Relaxed structures: Fm-3m ScS(100) on Pnma Sb2Se3(100)

10 cells of ScS(100) on 3 of Sb2Se3(100), with [021] along [001]; the film is strained by +2.9% and +0.0% in the plane and −0.2% along its normal. The learned potential PET-MAD placed the film on the substrate, for up to three pairs of terminations. DFT then relaxed up to 6 Å on each side of the interface, with the rest of the substrate held and the rest of the film rigid, and the same atoms of each slab alone.

The interface (50 S, 48 Sb, 50 Sc and 72 Se atoms), relaxed in r2SCAN+rVV10:
220
Lattice="0 11.6356 0 -11.9745 0 0 0 0 50.4" pbc="T T F"
Se -10.981 2.22 7.238
Se -6.989 2.22 7.238
Se -2.998 2.22 7.238
Sb -8.989 0.526 8.11
Sb -4.997 0.526 8.11
Sb -1.006 0.526 8.11
Se -8.986 5.281 8.055
Se -4.995 5.281 8.055
Se -1.004 5.281 8.055
Se -10.977 10.084 9.234
Se -6.986 10.084 9.234
Se -2.994 10.084 9.234
Sb -10.982 4.043 9.3
Sb -6.991 4.043 9.3
Sb -2.999 4.043 9.3
Sb -8.986 7.879 10.216
Sb -4.995 7.879 10.216
Sb -1.004 7.879 10.216
Se -8.983 1.492 10.488
Se -4.991 1.492 10.488
Se -1 1.492 10.488
Se -10.981 6.416 11.319
Se -6.989 6.416 11.319
Se -2.998 6.416 11.319
Sb -10.982 11.212 11.562
Sb -6.99 11.212 11.562
Sb -2.999 11.212 11.562
Se -8.981 9.385 12.387
Se -4.989 9.385 12.387
Se -0.998 9.385 12.387
Se -10.977 3.567 13.342
Se -6.985 3.567 13.342
Se -2.994 3.567 13.342
Sb -8.981 5.378 14.121
Sb -4.989 5.378 14.121
Sb -0.998 5.378 14.121
Se -8.981 0.633 14.333
Se -4.989 0.633 14.333
Se -0.998 0.633 14.333
Se -10.977 7.304 15.223
Se -6.985 7.304 15.223
Se -2.994 7.304 15.223
Sb -10.977 1.996 15.503
Sb -6.985 1.996 15.503
Sb -2.994 1.996 15.503
Sb -8.981 9.64 16.222
Sb -4.989 9.64 16.222
Sb -0.998 9.64 16.222
Se -8.981 4.331 16.503
Se -4.989 4.331 16.503
Se -0.998 4.331 16.503
Se -10.977 11.002 17.392
Se -6.985 11.002 17.392
Se -2.994 11.002 17.392
Sb -10.977 6.258 17.605
Sb -6.985 6.258 17.605
Sb -2.994 6.258 17.605
Se -8.981 8.068 18.384
Se -4.989 8.068 18.384
Se -0.998 8.068 18.384
Se -10.977 2.251 19.338
Se -6.985 2.251 19.338
Se -2.994 2.251 19.338
Sb -8.981 0.44 20.118
Sb -4.989 0.44 20.118
Sb -0.998 0.44 20.118
Se -8.981 5.184 20.33
Se -4.989 5.184 20.33
Se -0.998 5.184 20.33
Se -10.977 10.149 21.219
Se -6.985 10.149 21.219
Se -2.994 10.149 21.219
Sb -10.977 3.822 21.5
Sb -6.985 3.822 21.5
Sb -2.994 3.822 21.5
Sb -8.981 7.814 22.219
Sb -4.989 7.814 22.219
Sb -0.998 7.814 22.219
Se -8.981 1.487 22.499
Se -4.989 1.487 22.499
Se -0.998 1.487 22.499
Se -10.977 6.451 23.389
Se -6.985 6.451 23.389
Se -2.994 6.451 23.389
Sb -10.977 11.196 23.601
Sb -6.985 11.196 23.601
Sb -2.994 11.196 23.601
Se -8.981 9.385 24.38
Se -4.989 9.385 24.38
Se -0.998 9.385 24.38
Se -11.119 3.436 25.131
Se -7.082 3.491 25.229
Se -3.141 3.392 25.348
Sb -1.167 5.299 25.941
Sb -9.162 5.393 25.939
Sb -5.189 5.402 26.021
Se -8.966 0.643 26.334
Se -5.092 0.655 26.357
Se -1.132 0.479 26.603
Se -11.111 7.164 26.98
Se -3.079 7.162 27.012
Se -7.184 7.075 27.063
Sb -11.024 2.22 27.449
Sb -7.104 2.25 27.503
Sb -3.043 2.077 27.615
Sb -5.461 10.114 27.784
Sb -8.375 10.171 27.928
Se -9.127 4.13 28.355
Se -1.068 4.137 28.382
Se -5.194 4.232 28.477
Sb -0.536 10.565 28.812
Sb -3.095 6.1 29.334
Sb -11.07 6.305 29.404
Sb -7.19 6.101 29.576
Se -6.761 11.189 29.811
Se -10.73 0.443 29.966
Se -2.709 11.232 29.971
Se -9.202 8.109 30.1
Se -1.152 7.83 30.16
Se -5.151 7.658 30.263
Sc -10.807 0.569 32.634
S -9.567 2.907 32.603
S -5.96 4.05 32.607
S -2.394 5.212 32.647
Sc -2.405 11.08 32.632
S -4.806 0.59 32.657
S -1.21 1.771 32.661
S -10.766 6.339 32.746
Sc -9.55 8.657 32.739
S -11.962 9.87 32.726
Sc -6.006 9.871 32.679
S -8.407 11.03 32.735
Sc -7.188 1.716 32.845
Sc -8.33 5.211 32.839
Sc -4.827 6.461 32.758
Sc -1.175 7.537 32.814
S -7.199 7.553 32.836
S -3.544 8.754 32.815
Sc -3.599 2.901 32.88
Sc -11.967 4.046 32.885
S -10.788 0.571 35.291
Sc -4.8 0.598 35.281
S -7.186 1.728 35.342
Sc -1.205 1.759 35.288
Sc -9.562 2.882 35.268
Sc -5.973 4.027 35.267
S -8.368 5.206 35.342
Sc -2.377 5.197 35.283
Sc -10.785 6.364 35.33
S -4.777 6.377 35.327
S -9.58 8.71 35.33
S -5.98 9.881 35.288
Sc -0.003 9.876 35.313
Sc -8.39 11.062 35.318
S -2.393 11.055 35.297
S -3.588 2.896 35.357
S -11.957 4.046 35.36
Sc -7.182 7.533 35.359
S -1.188 7.536 35.361
Sc -3.552 8.71 35.352
Sc -10.772 0.566 37.915
S -4.785 0.566 37.915
Sc -7.179 1.73 37.915
S -1.192 1.73 37.915
S -9.574 2.893 37.915
Sc -3.587 2.893 37.915
Sc -11.969 4.057 37.915
S -5.982 4.057 37.915
Sc -8.377 5.22 37.915
S -2.39 5.22 37.915
S -10.772 6.384 37.915
Sc -4.785 6.384 37.915
S -7.179 7.547 37.915
Sc -1.192 7.547 37.915
Sc -9.574 8.711 37.915
S -3.587 8.711 37.915
S -11.969 9.874 37.915
Sc -5.982 9.874 37.915
S -8.377 11.038 37.915
Sc -2.39 11.038 37.915
S -10.771 0.563 40.45
S -7.178 1.727 40.45
S -3.586 2.89 40.45
S -11.968 4.054 40.45
S -8.376 5.217 40.45
S -4.783 6.381 40.45
S -1.191 7.544 40.45
S -9.573 8.708 40.45
S -5.981 9.871 40.45
S -2.388 11.035 40.45
Sc -4.78 0.564 40.524
Sc -1.188 1.727 40.524
Sc -9.57 2.891 40.524
Sc -5.978 4.054 40.524
Sc -2.385 5.218 40.524
Sc -10.767 6.381 40.524
Sc -7.175 7.545 40.524
Sc -3.583 8.709 40.524
Sc -11.965 9.872 40.524
Sc -8.372 11.036 40.524
Sc -10.765 0.562 42.907
Sc -7.173 1.726 42.907
Sc -3.581 2.889 42.907
Sc -11.963 4.053 42.907
Sc -8.371 5.216 42.907
Sc -4.778 6.38 42.907
Sc -1.186 7.543 42.907
Sc -9.568 8.707 42.907
Sc -5.976 9.87 42.907
Sc -2.383 11.034 42.907
S -4.779 0.563 43.195
S -1.187 1.726 43.195
S -9.569 2.89 43.195
S -5.976 4.053 43.195
S -2.384 5.217 43.195
S -10.766 6.38 43.195
S -7.174 7.544 43.195
S -3.582 8.708 43.195
S -11.964 9.871 43.195
S -8.371 11.035 43.195

The strained slab of Fm-3m ScS(100) alone (50 S and 50 Sc atoms), relaxed in r2SCAN+rVV10:
100
Lattice="0 11.6356 0 -11.9745 0 0 0 0 24" pbc="T T F"
S -4.792 0.543 6.677
S -1.2 1.707 6.677
S -9.582 2.87 6.677
S -5.989 4.034 6.677
S -2.397 5.197 6.677
S -10.779 6.361 6.677
S -7.187 7.524 6.677
S -3.595 8.688 6.677
S -0.002 9.851 6.676
S -8.384 11.015 6.676
Sc -10.78 0.543 7.008
Sc -7.187 1.707 7.007
Sc -3.594 2.87 7.008
Sc -0.002 4.034 7.007
Sc -8.384 5.197 7.008
Sc -4.792 6.36 7.008
Sc -1.2 7.524 7.007
Sc -9.582 8.688 7.007
Sc -5.989 9.851 7.007
Sc -2.397 11.015 7.008
Sc -4.791 0.543 9.348
Sc -1.201 1.706 9.348
Sc -9.581 2.87 9.348
Sc -5.991 4.035 9.348
Sc -2.399 5.197 9.348
Sc -10.778 6.362 9.348
Sc -7.188 7.524 9.348
Sc -3.595 8.689 9.348
Sc -0.003 9.853 9.348
Sc -8.386 11.015 9.347
S -10.78 0.544 9.466
S -7.187 1.706 9.466
S -3.596 2.871 9.466
S -0.003 4.034 9.466
S -8.385 5.197 9.466
S -4.793 6.362 9.466
S -1.2 7.525 9.466
S -9.583 8.689 9.466
S -5.99 9.852 9.466
S -2.398 11.015 9.466
Sc -10.781 0.546 12.007
S -4.794 0.546 12.007
Sc -7.189 1.709 12.007
S -1.201 1.709 12.007
S -9.584 2.873 12.007
Sc -3.596 2.873 12.007
S -5.991 4.037 12.007
Sc -0.004 4.037 12.007
Sc -8.386 5.2 12.007
S -2.399 5.2 12.007
S -10.781 6.364 12.007
Sc -4.794 6.364 12.007
S -7.189 7.527 12.007
Sc -1.201 7.527 12.007
Sc -9.584 8.691 12.007
S -3.596 8.691 12.007
Sc -5.991 9.854 12.007
S -0.004 9.854 12.007
S -8.386 11.018 12.007
Sc -2.399 11.018 12.007
S -10.78 0.543 14.542
S -7.187 1.706 14.542
S -3.595 2.87 14.542
S -0.003 4.034 14.542
S -8.385 5.197 14.542
S -4.792 6.361 14.542
S -1.2 7.524 14.542
S -9.582 8.688 14.542
S -5.99 9.851 14.542
S -2.397 11.015 14.542
Sc -4.789 0.543 14.616
Sc -1.197 1.707 14.616
Sc -9.579 2.871 14.616
Sc -5.987 4.034 14.616
Sc -2.394 5.198 14.616
Sc -10.777 6.361 14.616
Sc -7.184 7.525 14.616
Sc -3.592 8.688 14.616
Sc 0.001 9.852 14.616
Sc -8.382 11.015 14.616
Sc -10.775 0.542 16.999
Sc -7.182 1.706 16.999
Sc -3.59 2.869 16.999
Sc -11.972 4.033 16.999
Sc -8.38 5.196 16.999
Sc -4.787 6.36 16.999
Sc -1.195 7.523 16.999
Sc -9.577 8.687 16.999
Sc -5.985 9.85 16.999
Sc -2.393 11.014 16.999
S -4.788 0.542 17.287
S -1.196 1.706 17.287
S -9.578 2.87 17.287
S -5.986 4.033 17.287
S -2.393 5.197 17.287
S -10.775 6.36 17.287
S -7.183 7.524 17.287
S -3.591 8.688 17.287
S -11.973 9.851 17.287
S -8.381 11.015 17.287
